Relaxed structures: Im-3m Cr(110) on Fd-3m MgCu2(110)

3 cells of Cr(110) on 1 of MgCu2(110), with [1-11] along [1-10]; the film is strained by −4.0% and −4.0% in the plane and +4.4% along its normal. The learned potential PET-MAD placed the film on the substrate, for up to three pairs of terminations. DFT then relaxed up to 6 Å on each side of the interface, with the rest of the substrate held and the rest of the film rigid, and the same atoms of each slab alone.

The interface (36 Cr, 20 Cu and 10 Mg atoms), relaxed in r2SCAN+rVV10:
66
Lattice="4.9071 0 0 0 6.9397 0 0 0 38.4" pbc="T T F"
Mg 2.451 3.375 7.583
Mg 4.904 5.298 7.581
Cu 1.228 0.869 7.66
Cu 3.681 0.869 7.661
Cu 4.906 2.699 8.588
Cu 2.452 5.976 8.586
Cu 1.225 4.339 9.922
Cu 3.679 4.338 9.919
Mg 0 0.021 9.975
Mg 2.454 1.711 9.977
Cu 4.906 2.602 11.108
Cu 2.453 6.073 11.107
Cu 1.227 0.868 12.337
Cu 3.68 0.868 12.337
Mg 2.454 3.47 12.337
Mg 0 5.205 12.337
Cu 0.008 2.644 13.542
Cu 2.448 6.03 13.542
Mg 2.449 1.758 14.769
Mg 0.009 6.914 14.771
Cu 3.683 4.337 14.881
Cu 1.229 4.336 14.967
Cu 4.895 2.377 15.92
Cu 2.472 6.295 15.921
Mg 2.668 3.238 17.281
Mg 4.7 5.428 17.28
Cu 1.23 0.864 17.591
Cu 3.684 0.863 17.753
Cu 0.291 3.082 18.096
Cu 2.17 5.584 18.096
Cr 2.046 2.02 19.935
Cr 3.685 4.331 19.948
Cr 0.419 6.642 19.936
Cr 4.481 1.975 20.043
Cr 1.232 4.331 20.03
Cr 2.89 6.687 20.043
Cr 1.232 0.861 22.101
Cr 3.686 0.861 22.107
Cr 0.413 3.172 22.099
Cr 2.868 3.174 22.096
Cr 2.051 5.49 22.1
Cr 4.504 5.487 22.096
Cr 2.05 2.018 24.212
Cr 4.504 2.018 24.214
Cr 1.232 4.331 24.211
Cr 3.686 4.33 24.21
Cr 0.414 6.643 24.212
Cr 2.868 6.644 24.214
Cr 1.232 0.861 26.327
Cr 3.686 0.861 26.327
Cr 0.415 3.174 26.327
Cr 2.868 3.174 26.327
Cr 2.05 5.487 26.327
Cr 4.504 5.487 26.327
Cr 2.05 2.017 28.505
Cr 4.504 2.017 28.505
Cr 1.232 4.33 28.505
Cr 3.686 4.33 28.505
Cr 0.415 6.644 28.505
Cr 2.868 6.644 28.505
Cr 1.232 0.861 30.683
Cr 3.686 0.861 30.683
Cr 0.415 3.174 30.683
Cr 2.868 3.174 30.683
Cr 2.05 5.487 30.683
Cr 4.504 5.487 30.683

The slab of Fd-3m MgCu2(110) alone (20 Cu and 10 Mg atoms), relaxed in r2SCAN+rVV10:
30
Lattice="4.9071 0 0 0 6.9397 0 0 0 24" pbc="T T F"
Mg 2.451 3.375 6.642
Mg 4.904 5.298 6.64
Cu 1.228 0.869 6.719
Cu 3.681 0.869 6.72
Cu 4.906 2.699 7.647
Cu 2.452 5.976 7.645
Mg 0 0.021 9.034
Mg 2.454 1.711 9.036
Cu 1.225 4.339 8.981
Cu 3.679 4.338 8.979
Cu 4.906 2.602 10.167
Cu 2.453 6.073 10.166
Cu 1.227 0.868 11.396
Cu 3.68 0.868 11.396
Mg 2.454 3.47 11.396
Mg 0 5.205 11.396
Cu 0 2.6 12.636
Cu 2.454 6.074 12.635
Mg 2.454 1.737 13.839
Cu 1.227 4.337 13.849
Cu 3.681 4.337 13.848
Mg 0 6.937 13.839
Cu 0 2.61 15.064
Cu 2.454 6.065 15.063
Cu 1.227 0.867 16.266
Cu 3.681 0.867 16.266
Mg 2.454 3.409 16.333
Mg 0 5.265 16.332
Cu 0 2.711 17.378
Cu 2.454 5.963 17.378

The strained slab of Im-3m Cr(110) alone (36 Cr atoms), relaxed in r2SCAN+rVV10:
36
Lattice="4.9071 0 0 0 6.9397 0 0 0 24" pbc="T T F"
Cr 2.05 2.016 6.704
Cr 4.503 2.016 6.704
Cr 1.232 4.329 6.704
Cr 3.685 4.329 6.704
Cr 0.414 6.642 6.704
Cr 2.868 6.642 6.704
Cr 1.232 0.859 8.837
Cr 3.685 0.859 8.837
Cr 0.414 3.172 8.837
Cr 2.867 3.172 8.837
Cr 2.05 5.486 8.837
Cr 4.503 5.486 8.837
Cr 2.05 2.016 10.96
Cr 4.503 2.016 10.96
Cr 1.232 4.329 10.96
Cr 3.685 4.329 10.96
Cr 0.414 6.642 10.96
Cr 2.867 6.642 10.96
Cr 1.232 0.859 13.089
Cr 3.685 0.859 13.089
Cr 0.414 3.172 13.089
Cr 2.867 3.172 13.089
Cr 2.05 5.486 13.089
Cr 4.503 5.486 13.089
Cr 2.05 2.016 15.267
Cr 4.503 2.016 15.267
Cr 1.232 4.329 15.267
Cr 3.685 4.329 15.267
Cr 0.414 6.642 15.267
Cr 2.867 6.642 15.267
Cr 1.232 0.859 17.445
Cr 3.685 0.859 17.445
Cr 0.414 3.172 17.445
Cr 2.867 3.172 17.445
Cr 2.05 5.486 17.445
Cr 4.503 5.486 17.445

The interface (36 Cr, 20 Cu and 10 Mg atoms), relaxed in r2SCAN+rVV10:
66
Lattice="4.9071 0 0 0 6.9397 0 0 0 38.4" pbc="T T F"
Cu 2.452 6.178 7.121
Mg 2.452 1.793 8.183
Mg 4.905 6.864 8.173
Cu 1.229 4.333 8.256
Cu 3.681 4.334 8.256
Cu 4.906 2.546 9.289
Cu 2.453 6.081 9.435
Cu 1.22 0.878 10.61
Cu 3.684 0.88 10.611
Mg 2.454 3.46 10.627
Mg 0 5.184 10.647
Cu 0 2.612 11.801
Cu 2.452 6.087 11.839
Mg 0 0 13.035
Mg 2.454 1.735 13.035
Cu 1.227 4.337 13.035
Cu 3.68 4.337 13.035
Cu 2.465 6.15 14.196
Cu 4.905 2.609 14.311
Mg 2.462 3.475 15.45
Mg 0.001 5.236 15.541
Cu 1.261 0.931 15.57
Cu 3.698 0.914 15.624
Cu 2.443 5.895 16.503
Cu 0.037 2.778 16.817
Mg 0.175 0.149 17.932
Mg 2.481 2.139 17.985
Cu 1.268 4.529 18.21
Cu 3.738 4.469 18.179
Cu 2.685 6.677 18.605
Cr 0.337 3.295 20.275
Cr 4.466 5.637 20.401
Cr 1.2 1.006 20.454
Cr 3.656 1.015 20.482
Cr 2.805 3.342 20.453
Cr 1.973 5.59 20.534
Cr 1.994 2.176 22.543
Cr 4.461 2.174 22.545
Cr 3.65 4.473 22.545
Cr 1.174 4.474 22.55
Cr 0.37 6.794 22.564
Cr 2.832 6.792 22.563
Cr 1.189 1.017 24.664
Cr 3.641 1.019 24.664
Cr 0.371 3.328 24.667
Cr 2.824 3.329 24.662
Cr 2.009 5.639 24.665
Cr 4.462 5.641 24.668
Cr 2.007 2.173 26.78
Cr 4.461 2.173 26.78
Cr 1.189 4.487 26.78
Cr 3.643 4.487 26.78
Cr 0.371 6.8 26.78
Cr 2.825 6.8 26.78
Cr 1.189 1.017 28.958
Cr 3.643 1.017 28.958
Cr 0.371 3.33 28.958
Cr 2.825 3.33 28.958
Cr 2.007 5.643 28.958
Cr 4.461 5.643 28.958
Cr 2.007 2.173 31.136
Cr 4.461 2.173 31.136
Cr 1.189 4.487 31.136
Cr 3.643 4.487 31.136
Cr 0.371 6.8 31.136
Cr 2.825 6.8 31.136

The slab of Fd-3m MgCu2(110) alone (20 Cu and 10 Mg atoms), relaxed in r2SCAN+rVV10:
30
Lattice="4.9071 0 0 0 6.9397 0 0 0 25.6" pbc="T T F"
Cu 2.452 6.178 6.882
Mg 2.452 1.793 7.944
Mg 4.905 6.864 7.935
Cu 1.229 4.333 8.017
Cu 3.681 4.334 8.017
Cu 4.906 2.546 9.051
Cu 2.453 6.081 9.196
Cu 1.22 0.878 10.371
Cu 3.684 0.88 10.373
Mg 2.454 3.46 10.388
Mg 0 5.184 10.408
Cu 0 2.612 11.562
Cu 2.452 6.087 11.6
Mg 0 0 12.797
Mg 2.454 1.735 12.797
Cu 1.227 4.337 12.797
Cu 3.68 4.337 12.797
Cu 2.454 6.077 14.029
Cu 0 2.604 14.054
Mg 2.454 3.45 15.24
Mg 0 5.191 15.22
Cu 1.229 0.874 15.256
Cu 3.68 0.874 15.256
Cu 2.454 6.079 16.45
Cu 0.001 2.528 16.577
Cu 1.218 4.325 17.586
Cu 3.691 4.325 17.586
Mg 2.455 1.807 17.714
Mg 0.001 6.863 17.691
Cu 2.455 6.149 18.751

The interface (36 Cr, 20 Cu and 10 Mg atoms), relaxed in r2SCAN+rVV10:
66
Lattice="4.9071 0 0 0 6.9397 0 0 0 38.4" pbc="T T F"
Cu 0.002 2.476 7.309
Cu 2.448 6.202 7.311
Mg 2.452 1.786 8.368
Cu 1.226 4.339 8.413
Cu 3.678 4.337 8.409
Mg 4.905 6.888 8.365
Cu 4.906 2.605 9.636
Cu 2.454 6.072 9.637
Cu 1.226 0.868 10.847
Cu 3.68 0.869 10.849
Mg 2.453 3.47 10.857
Mg 4.906 5.202 10.857
Cu 4.907 2.599 12.062
Cu 2.452 6.076 12.062
Mg 0 0 13.273
Mg 2.454 1.735 13.273
Cu 1.227 4.337 13.273
Cu 3.68 4.337 13.273
Cu 4.905 2.607 14.527
Cu 2.455 6.066 14.526
Cu 1.226 0.865 15.707
Cu 3.68 0.866 15.704
Mg 2.452 3.505 15.694
Mg 0.001 5.165 15.693
Cu 4.883 2.574 17.022
Cu 2.477 6.093 17.019
Mg 2.424 1.779 17.99
Mg 0.029 6.886 17.99
Cu 1.227 4.333 18.122
Cu 3.68 4.333 18.183
Cr 0.371 3.129 20.172
Cr 2.089 5.528 20.174
Cr 2.826 3.191 20.31
Cr 4.542 5.467 20.31
Cr 1.23 0.858 20.36
Cr 3.683 0.859 20.365
Cr 2.031 2.025 22.408
Cr 4.491 2.022 22.405
Cr 1.23 4.328 22.384
Cr 3.684 4.328 22.38
Cr 0.43 6.631 22.409
Cr 2.876 6.635 22.405
Cr 1.23 0.858 24.512
Cr 3.684 0.858 24.509
Cr 0.408 3.175 24.51
Cr 2.863 3.174 24.511
Cr 2.052 5.481 24.51
Cr 4.504 5.483 24.511
Cr 2.048 2.015 26.625
Cr 4.502 2.015 26.625
Cr 1.23 4.328 26.625
Cr 3.684 4.328 26.625
Cr 0.412 6.641 26.625
Cr 2.866 6.641 26.625
Cr 1.23 0.858 28.803
Cr 3.684 0.858 28.803
Cr 0.412 3.171 28.803
Cr 2.866 3.171 28.803
Cr 2.048 5.485 28.803
Cr 4.502 5.485 28.803
Cr 2.048 2.015 30.981
Cr 4.502 2.015 30.981
Cr 1.23 4.328 30.981
Cr 3.684 4.328 30.981
Cr 0.412 6.641 30.981
Cr 2.866 6.641 30.981

The slab of Fd-3m MgCu2(110) alone (20 Cu and 10 Mg atoms), relaxed in r2SCAN+rVV10:
30
Lattice="4.9071 0 0 0 6.9397 0 0 0 24" pbc="T T F"
Cu 0.002 2.476 6.634
Cu 2.448 6.202 6.636
Mg 2.452 1.786 7.693
Cu 1.226 4.339 7.738
Cu 3.678 4.337 7.734
Mg 4.905 6.888 7.691
Cu 4.906 2.605 8.961
Cu 2.454 6.072 8.962
Cu 1.226 0.868 10.172
Cu 3.68 0.869 10.174
Mg 2.453 3.47 10.182
Mg 4.906 5.202 10.182
Cu 4.907 2.599 11.387
Cu 2.452 6.076 11.387
Mg 0 0 12.598
Mg 2.454 1.735 12.598
Cu 1.227 4.337 12.598
Cu 3.68 4.337 12.598
Cu 0 2.604 13.853
Cu 2.454 6.071 13.853
Cu 1.227 0.868 15.042
Cu 3.68 0.868 15.042
Mg 2.454 3.485 15.009
Mg 0 5.189 15.009
Cu 0 2.517 16.376
Cu 2.454 6.158 16.375
Cu 1.227 4.338 17.316
Cu 3.681 4.338 17.316
Mg 2.454 1.836 17.421
Mg 0 6.838 17.42
